Relaxed structures: Fd-3m PrPt2(110) on Pnma YF3(010)

2 cells of PrPt2(110) on 3 of YF3(010), with [001] along [101]; the film is strained by +0.4% and −3.2% in the plane and +1.7% along its normal. The learned potential PET-MAD placed the film on the substrate, for up to three pairs of terminations. DFT then relaxed up to 6 Å on each side of the interface, with the rest of the substrate held and the rest of the film rigid, and the same atoms of each slab alone.

The strained slab of Fd-3m PrPt2(110) alone (20 Pr and 40 Pt atoms), relaxed in r2SCAN+rVV10:
60
Lattice="4.3396 6.3697 0 -8.6792 6.3697 0 0 0 28" pbc="T T F"
Pr -3.847 3.961 6.968
Pt -2.032 1.96 7.736
Pt -6.32 5.074 7.707
Pr 4.128 6.123 8.426
Pt -4.065 6.011 8.942
Pr 0.573 6.307 8.876
Pr -3.263 9.107 8.901
Pt -1.865 4.414 9.007
Pt 0.324 2.834 9.082
Pt -6.156 7.701 9.129
Pt 2.61 3.958 9.748
Pt -6.284 5.229 10.342
Pt -1.972 6.765 10.31
Pt -1.877 1.976 10.362
Pr -3.702 4.151 11.376
Pr 0.723 1.096 11.613
Pt 2.392 5.921 11.626
Pt -4.144 10.698 11.601
Pr -0.262 4.345 11.661
Pr -4.654 7.54 11.693
Pt 0.203 7.493 11.688
Pt -1.986 9.092 11.721
Pt 2.379 3.519 13.001
Pt -1.97 1.913 13.067
Pt -6.326 5.104 13.063
Pt -1.954 6.697 13.076
Pt 0.204 2.738 14.417
Pt -1.964 4.327 14.419
Pt -4.136 5.923 14.417
Pr 0.726 5.917 14.417
Pr 4.026 5.927 14.419
Pt -6.304 7.512 14.419
Pr -3.613 9.102 14.417
Pr -0.313 9.112 14.419
Pt -1.989 1.912 15.764
Pt -6.329 5.097 15.764
Pt 2.373 3.525 15.853
Pt -1.967 6.71 15.853
Pr 0.742 1.146 17.168
Pr -3.597 4.331 17.168
Pt 2.418 5.926 17.249
Pt -1.922 9.111 17.249
Pr -0.198 4.455 17.284
Pt 0.211 7.487 17.258
Pr -4.537 7.64 17.284
Pt -4.128 10.672 17.258
Pt -1.931 1.974 18.485
Pt -6.271 5.159 18.485
Pt 2.558 3.821 19.022
Pt -1.781 7.006 19.022
Pt -1.976 4.386 19.745
Pt -6.315 7.571 19.745
Pt 0.237 2.796 19.843
Pt -4.102 5.981 19.843
Pr -0.208 9.231 20.261
Pr -4.547 12.415 20.261
Pr 0.529 5.633 20.585
Pr -3.811 8.818 20.585
Pt -2.137 1.6 21.103
Pt -6.477 4.785 21.103

The interface (108 F, 20 Pr, 40 Pt and 36 Y atoms), relaxed in r2SCAN+rVV10:
204
Lattice="4.3396 6.3697 0 -8.6792 6.3697 0 0 0 48" pbc="T T F"
F -0.599 1.006 6.718
F -1.571 4.191 6.718
F 2.769 4.191 6.718
F -4.939 7.376 6.718
F -0.599 7.376 6.718
F -1.571 10.561 6.718
F -3.891 3.318 7.942
F 0.448 3.318 7.942
F -6.954 6.501 7.942
F -2.614 6.501 7.942
F 1.725 6.501 7.942
F -3.891 9.688 7.942
Y -1.828 2.375 7.986
Y -4.68 5.559 7.985
Y -0.341 5.559 7.985
Y -6.168 8.745 7.986
Y -1.828 8.745 7.986
Y -4.68 11.929 7.985
F -0.55 1.052 9.302
F -1.62 4.237 9.304
F 2.72 4.237 9.304
F -4.889 7.422 9.302
F -0.55 7.422 9.302
F -1.62 10.607 9.304
F -2.689 2.14 10.137
F -3.819 5.327 10.137
F 0.52 5.327 10.137
F -7.028 8.51 10.137
F -2.689 8.51 10.137
F -3.819 11.697 10.137
Y 0.273 0.836 11.429
F -0.369 3.051 11.438
Y -2.446 4.021 11.429
Y 1.893 4.021 11.429
F -6.138 6.234 11.438
F -1.799 6.234 11.438
F 2.541 6.234 11.438
Y -4.067 7.206 11.429
Y 0.272 7.206 11.429
F -4.709 9.421 11.438
F -0.369 9.421 11.438
Y -2.447 10.391 11.429
F -2.68 2.127 12.717
F -3.829 5.311 12.717
F 0.511 5.311 12.717
F -7.02 8.496 12.717
F -2.68 8.496 12.717
F -3.829 11.681 12.717
F -0.511 1.058 13.58
F -1.659 4.243 13.58
F 2.68 4.243 13.58
F -4.85 7.428 13.58
F -0.511 7.428 13.58
F -1.659 10.613 13.58
Y -1.898 2.351 14.857
F -3.97 3.319 14.857
F 0.369 3.319 14.857
Y -4.611 5.535 14.857
Y -0.272 5.535 14.857
F -6.879 6.504 14.857
F -2.539 6.504 14.857
F 1.801 6.504 14.857
Y -6.238 8.72 14.857
Y -1.898 8.72 14.857
F -3.97 9.689 14.857
Y -4.611 11.905 14.857
F -0.511 1.058 16.135
F -1.659 4.243 16.135
F 2.68 4.243 16.135
F -4.85 7.428 16.135
F -0.511 7.428 16.135
F -1.659 10.613 16.135
F -2.68 2.127 16.997
F -3.829 5.311 16.997
F 0.511 5.311 16.997
F -7.02 8.496 16.997
F -2.68 8.496 16.997
F -3.829 11.681 16.997
Y 0.272 0.834 18.275
F -0.369 3.051 18.275
Y -2.441 4.019 18.275
Y 1.898 4.019 18.275
F -6.14 6.235 18.275
F -1.801 6.235 18.275
F 2.539 6.235 18.275
Y -4.068 7.204 18.275
Y 0.272 7.204 18.275
F -4.709 9.42 18.275
F -0.369 9.42 18.275
Y -2.441 10.389 18.275
F -2.68 2.127 19.552
F -3.829 5.311 19.552
F 0.511 5.311 19.552
F -7.02 8.496 19.552
F -2.68 8.496 19.552
F -3.829 11.681 19.552
F -0.511 1.058 20.415
F -1.659 4.243 20.415
F 2.68 4.243 20.415
F -4.85 7.428 20.415
F -0.511 7.428 20.415
F -1.659 10.613 20.415
F -4.002 3.304 21.684
F 0.396 3.312 21.707
Y -4.575 5.504 21.731
Y -0.283 5.522 21.692
F -6.883 6.477 21.698
F -2.571 6.546 21.659
Y -6.254 8.701 21.661
Y -1.911 8.705 21.657
Y -4.633 11.949 21.702
Y -1.875 2.415 21.761
F 1.791 6.517 21.766
F -3.974 9.7 21.765
F -1.631 4.33 22.869
F 2.595 4.266 22.919
F -0.529 7.427 22.949
F -0.498 1.053 23.043
F -4.919 7.451 22.952
F -1.691 10.511 23.012
F -2.615 2.236 23.808
F -3.917 5.432 23.877
F -7.061 8.42 23.888
F -3.833 11.716 23.868
F 0.418 5.348 24.046
F -2.668 8.246 23.968
F -4.735 9.414 24.844
Y 0.437 7.421 24.943
Y 1.905 3.99 25.002
Y -2.57 10.235 25.04
Y -4.31 7.159 25.091
F 2.589 6.248 25.177
Y 0.319 0.77 25.32
F -6.243 6.104 25.324
F -0.668 9.278 25.382
F -0.271 2.968 25.48
F -3.189 5.789 26.422
F -6.684 8.614 26.4
F -3.953 11.358 26.405
F 1.599 8.334 26.526
F -0.756 6.555 26.602
F -3.209 8.574 26.647
Y -1.764 3.993 26.943
F 1.152 4.877 26.855
Pr 0.698 6.964 28.633
Pr -2.86 6.924 28.691
Pr -3.706 10.291 28.662
Pr 1.594 3.45 28.753
Pt -7.604 6.861 29.02
Pt -1.021 2.115 29.063
Pt -3.355 3.678 29.124
Pt -5.477 5.251 29.127
Pt -1.008 4.744 29.799
Pt 3.145 5.971 30.046
Pt -5.337 7.76 30.04
Pt -1.251 9.058 29.994
Pt 1.038 5.225 31.483
Pt -1.114 6.845 31.52
Pt -5.447 10.041 31.513
Pr -7.106 5.225 31.644
Pr -3.753 5.315 31.63
Pr 1.538 8.401 31.626
Pt -3.29 8.454 31.59
Pr 0.517 2.113 31.651
Pt -1.114 4.458 32.929
Pt -5.471 7.662 32.948
Pt -1.106 9.235 32.942
Pt 3.185 6.043 32.953
Pt -1.125 2.077 34.328
Pt -3.293 3.666 34.326
Pr 1.564 3.662 34.328
Pt -5.464 5.262 34.328
Pr -2.775 6.847 34.328
Pt -7.632 6.851 34.326
Pr 0.525 6.856 34.326
Pr -3.815 10.041 34.326
Pt -1.125 4.466 35.724
Pt 3.216 6.057 35.723
Pt -5.465 7.651 35.724
Pt -1.123 9.242 35.723
Pt 1.048 5.258 37.091
Pt -1.121 6.853 37.094
Pt -3.292 8.443 37.091
Pt -5.46 10.038 37.094
Pr 0.568 2.156 37.207
Pr -3.772 5.341 37.207
Pr 1.513 8.364 37.209
Pr -2.826 11.549 37.209
Pt -1.103 4.496 38.457
Pt 3.19 6.019 38.47
Pt -5.443 7.681 38.457
Pt -1.149 9.204 38.47
Pt -1.128 2.079 39.775
Pt -3.296 3.672 39.812
Pt -5.468 5.263 39.775
Pt -7.636 6.857 39.812
Pr 1.431 3.474 40.66
Pr -2.909 6.659 40.66
Pr 0.646 7.07 40.671
Pr -3.694 10.255 40.671
Pt -1.035 4.637 41.093
Pt 3.114 5.909 41.106
Pt -5.374 7.822 41.093
Pt -1.225 9.094 41.106

The strained slab of Fd-3m PrPt2(110) alone (20 Pr and 40 Pt atoms), relaxed in r2SCAN+rVV10:
60
Lattice="4.3396 6.3697 0 -8.6792 6.3697 0 0 0 25.6" pbc="T T F"
Pr 1.501 3.482 6.709
Pr -2.839 6.667 6.709
Pr 0.664 6.979 6.708
Pr -3.675 10.164 6.708
Pt -3.257 3.638 7.102
Pt -7.597 6.823 7.102
Pt -1.087 2.046 7.165
Pt -5.426 5.231 7.165
Pt -0.961 4.635 7.915
Pt 3.125 5.826 7.915
Pt -5.3 7.82 7.915
Pt -1.215 9.011 7.915
Pt 1.083 5.228 9.526
Pt -1.085 6.823 9.51
Pt -3.256 8.413 9.526
Pt -5.425 10.008 9.51
Pr 0.59 2.079 9.63
Pr -3.75 5.264 9.63
Pr 1.576 8.38 9.629
Pr -2.763 11.565 9.629
Pt -1.078 4.446 10.938
Pt 3.242 6.015 10.938
Pt -5.417 7.631 10.938
Pt -1.097 9.2 10.938
Pt -1.088 2.047 12.318
Pt -3.256 3.636 12.316
Pr 1.601 3.632 12.318
Pt -5.428 5.232 12.318
Pt -7.596 6.821 12.316
Pr -2.739 6.817 12.318
Pr 0.561 6.827 12.316
Pr -3.778 10.012 12.316
Pt -1.089 4.436 13.714
Pt 3.253 6.027 13.713
Pt -5.428 7.621 13.714
Pt -1.087 9.212 13.713
Pt 1.085 5.228 15.081
Pt -1.084 6.824 15.084
Pt -3.255 8.413 15.081
Pt -5.424 10.008 15.084
Pr 0.605 2.126 15.197
Pr -3.735 5.311 15.197
Pr 1.55 8.334 15.199
Pr -2.789 11.519 15.199
Pt -1.067 4.466 16.447
Pt -5.406 7.651 16.447
Pt 3.227 5.989 16.46
Pt -1.113 9.174 16.46
Pt -1.091 2.049 17.765
Pt -3.259 3.643 17.802
Pt -5.431 5.234 17.765
Pt -7.599 6.828 17.802
Pr 1.468 3.444 18.65
Pr -2.872 6.629 18.65
Pr 0.683 7.041 18.661
Pr -3.657 10.226 18.661
Pt -0.998 4.608 19.083
Pt 3.151 5.879 19.096
Pt -5.338 7.793 19.083
Pt -1.189 9.064 19.096

The interface (108 F, 20 Pr, 40 Pt and 36 Y atoms), relaxed in r2SCAN+rVV10:
204
Lattice="4.3396 6.3697 0 -8.6792 6.3697 0 0 0 48" pbc="T T F"
F -0.599 1.006 6.751
F -1.571 4.191 6.751
F 2.769 4.191 6.751
F -4.939 7.376 6.751
F -0.599 7.376 6.751
F -1.571 10.561 6.751
Y -1.828 2.375 8.02
F -3.891 3.318 7.976
F 0.448 3.318 7.976
Y -4.68 5.559 8.018
Y -0.341 5.559 8.018
F -6.954 6.501 7.975
F -2.614 6.501 7.975
F 1.725 6.501 7.975
Y -6.168 8.745 8.02
Y -1.828 8.745 8.02
F -3.891 9.688 7.976
Y -4.68 11.929 8.018
F -0.55 1.052 9.335
F -1.62 4.237 9.337
F 2.72 4.237 9.337
F -4.889 7.422 9.335
F -0.55 7.422 9.335
F -1.62 10.607 9.337
F -2.689 2.14 10.17
F -3.819 5.327 10.17
F 0.52 5.327 10.17
F -7.028 8.51 10.17
F -2.689 8.51 10.17
F -3.819 11.697 10.17
Y 0.273 0.836 11.462
F -0.369 3.051 11.471
Y -2.446 4.021 11.462
Y 1.893 4.021 11.462
F -6.138 6.234 11.472
F -1.799 6.234 11.472
F 2.541 6.234 11.472
Y -4.067 7.206 11.462
Y 0.272 7.206 11.462
F -4.709 9.421 11.471
F -0.369 9.421 11.471
Y -2.447 10.391 11.462
F -2.68 2.127 12.751
F -3.829 5.311 12.751
F 0.511 5.311 12.751
F -7.02 8.496 12.751
F -2.68 8.496 12.751
F -3.829 11.681 12.751
F -0.511 1.058 13.613
F -1.659 4.243 13.613
F 2.68 4.243 13.613
F -4.85 7.428 13.613
F -0.511 7.428 13.613
F -1.659 10.613 13.613
Y -1.898 2.351 14.891
F -3.97 3.319 14.891
F 0.369 3.319 14.891
Y -4.611 5.535 14.891
Y -0.272 5.535 14.891
F -6.879 6.504 14.891
F -2.539 6.504 14.891
F 1.801 6.504 14.891
Y -6.238 8.72 14.891
Y -1.898 8.72 14.891
F -3.97 9.689 14.891
Y -4.611 11.905 14.891
F -0.511 1.058 16.168
F -1.659 4.243 16.168
F 2.68 4.243 16.168
F -4.85 7.428 16.168
F -0.511 7.428 16.168
F -1.659 10.613 16.168
F -2.68 2.127 17.031
F -3.829 5.311 17.031
F 0.511 5.311 17.031
F -7.02 8.496 17.031
F -2.68 8.496 17.031
F -3.829 11.681 17.031
Y 0.272 0.834 18.308
F -0.369 3.051 18.308
Y -2.441 4.019 18.308
Y 1.898 4.019 18.308
F -6.14 6.235 18.308
F -1.801 6.235 18.308
F 2.539 6.235 18.308
Y -4.068 7.204 18.308
Y 0.272 7.204 18.308
F -4.709 9.42 18.308
F -0.369 9.42 18.308
Y -2.441 10.389 18.308
F -2.68 2.127 19.586
F -3.829 5.311 19.586
F 0.511 5.311 19.586
F -7.02 8.496 19.586
F -2.68 8.496 19.586
F -3.829 11.681 19.586
F -0.511 1.058 20.448
F -1.659 4.243 20.448
F 2.68 4.243 20.448
F -4.85 7.428 20.448
F -0.511 7.428 20.448
F -1.659 10.613 20.448
Y -1.904 2.343 21.718
F -3.97 3.318 21.734
F 0.37 3.332 21.706
Y -4.639 5.536 21.703
Y -0.267 5.545 21.734
F -6.885 6.509 21.713
F -2.544 6.513 21.722
F 1.796 6.505 21.725
Y -6.241 8.733 21.704
F -3.966 9.69 21.732
Y -4.599 11.905 21.738
Y -1.889 8.719 21.758
F -0.532 1.061 23.003
F -1.643 4.225 22.987
F 2.677 4.258 22.99
F -4.868 7.438 22.986
F -0.499 7.407 23.03
F -1.679 10.616 23.023
F -3.789 5.336 23.794
F -7.074 8.522 23.811
F -2.691 2.135 23.925
F 0.513 5.301 23.934
F -2.695 8.473 23.905
F -3.835 11.698 23.913
Y 1.933 3.986 25.128
Y -2.469 4.059 25.073
F -6.095 6.208 25.136
Y -4.1 7.182 25.089
F -0.48 9.367 25.1
F -4.702 9.45 25.095
Y 0.263 0.87 25.157
F -0.44 3.079 25.232
F -1.704 6.207 25.157
F 2.531 6.305 25.161
Y 0.308 7.182 25.251
Y -2.47 10.37 25.252
F -3.759 5.368 26.309
F -6.954 8.469 26.292
F -2.927 2.462 26.539
F -2.938 8.408 26.523
F -3.78 11.836 26.471
F 0.785 5.187 26.56
Pt -1.046 1.442 28.137
Pt -5.518 4.654 28.121
Pt -0.989 6.586 28.152
Pt -5.462 9.599 28.161
Pr 0.665 8.933 28.88
Pr -3.748 11.976 28.945
Pr 1.481 5.442 28.968
Pr -2.803 8.623 28.971
Pt -1.101 3.972 29.513
Pt -3.26 5.579 29.474
Pt -5.452 7.126 29.537
Pt 1.058 2.35 29.572
Pt -1.127 1.553 30.822
Pt -5.429 4.719 30.811
Pt -1.099 6.356 30.829
Pt -5.441 9.555 30.824
Pr -2.777 3.902 32.11
Pr 0.565 4.004 32.143
Pr -7.121 7.066 32.134
Pr -3.776 7.189 32.117
Pt 3.232 5.548 32.169
Pt 1.06 7.14 32.172
Pt -1.111 8.725 32.183
Pt -3.269 10.33 32.154
Pt -1.105 1.562 33.54
Pt -5.444 4.747 33.54
Pt -1.102 6.338 33.54
Pt -5.442 9.523 33.54
Pt 1.068 2.354 34.936
Pt -1.104 3.95 34.938
Pt -3.272 5.539 34.936
Pr 1.585 5.535 34.938
Pt -5.443 7.135 34.938
Pr -2.754 8.72 34.938
Pr 0.546 8.73 34.936
Pr -3.794 11.915 34.936
Pt -1.114 1.54 36.337
Pt -5.453 4.724 36.337
Pt -1.089 6.356 36.341
Pt -5.429 9.541 36.341
Pr -2.808 3.881 37.682
Pr 0.608 4.003 37.68
Pr -7.147 7.066 37.682
Pr -3.732 7.188 37.68
Pt 3.247 5.542 37.82
Pt 1.071 7.125 37.79
Pt -1.093 8.727 37.82
Pt -3.268 10.31 37.79
Pt -1.285 1.298 39.522
Pt -5.625 4.482 39.522
Pt -0.926 6.591 39.503
Pt -5.265 9.775 39.503
Pt -1.095 3.947 40.14
Pt -5.434 7.131 40.14
Pt 1.068 2.343 40.19
Pt -3.271 5.528 40.19
Pr 1.463 5.358 40.745
Pr -2.877 8.543 40.745
Pr 0.672 8.913 40.755
Pr -3.667 12.098 40.755

The strained slab of Fd-3m PrPt2(110) alone (20 Pr and 40 Pt atoms), relaxed in r2SCAN+rVV10:
60
Lattice="4.3396 6.3697 0 -8.6792 6.3697 0 0 0 26.88" pbc="T T F"
Pr -3.63 2.804 6.915
Pr -7.969 5.991 6.92
Pt -1.163 1.653 7.39
Pt -5.501 4.836 7.39
Pt -0.91 6.816 7.536
Pt -5.248 10.002 7.537
Pt 1.079 2.469 8.638
Pt -3.261 5.654 8.639
Pr 1.645 5.77 8.55
Pr -2.694 8.954 8.551
Pt -1.108 4.054 8.687
Pt -5.448 7.238 8.687
Pt -1.1 1.609 10.047
Pt -5.441 4.794 10.047
Pt -1.16 6.364 10.118
Pt -5.5 9.549 10.117
Pr -2.878 3.809 11.123
Pr -7.217 6.995 11.124
Pr 0.484 3.96 11.398
Pr -3.855 7.144 11.398
Pt 1.028 7.141 11.445
Pt -3.312 10.326 11.445
Pt 3.163 5.536 11.476
Pt -1.176 8.72 11.476
Pt -1.136 1.563 12.792
Pt -5.476 4.748 12.792
Pt -1.134 6.339 12.792
Pt -5.473 9.524 12.792
Pt 1.036 2.356 14.188
Pt -1.135 3.952 14.19
Pt -3.303 5.541 14.188
Pr 1.554 5.537 14.19
Pt -5.475 7.137 14.19
Pr -2.786 8.721 14.19
Pr 0.514 8.731 14.188
Pr -3.825 11.916 14.188
Pt -1.145 1.541 15.589
Pt -5.485 4.726 15.589
Pt -1.12 6.358 15.593
Pt -5.46 9.543 15.593
Pr -2.839 3.882 16.934
Pr 0.576 4.004 16.932
Pr -7.179 7.067 16.934
Pr -3.763 7.189 16.932
Pt 1.04 7.126 17.042
Pt -3.3 10.311 17.042
Pt 3.215 5.543 17.072
Pt -1.124 8.728 17.072
Pt -1.316 1.299 18.775
Pt -5.656 4.484 18.775
Pt -0.957 6.592 18.755
Pt -5.297 9.777 18.755
Pt 1.037 2.344 19.442
Pt -1.126 3.948 19.392
Pt -3.303 5.529 19.442
Pt -5.466 7.133 19.392
Pr 1.431 5.359 19.997
Pr -2.908 8.544 19.997
Pr 0.641 8.914 20.007
Pr -3.698 12.099 20.007
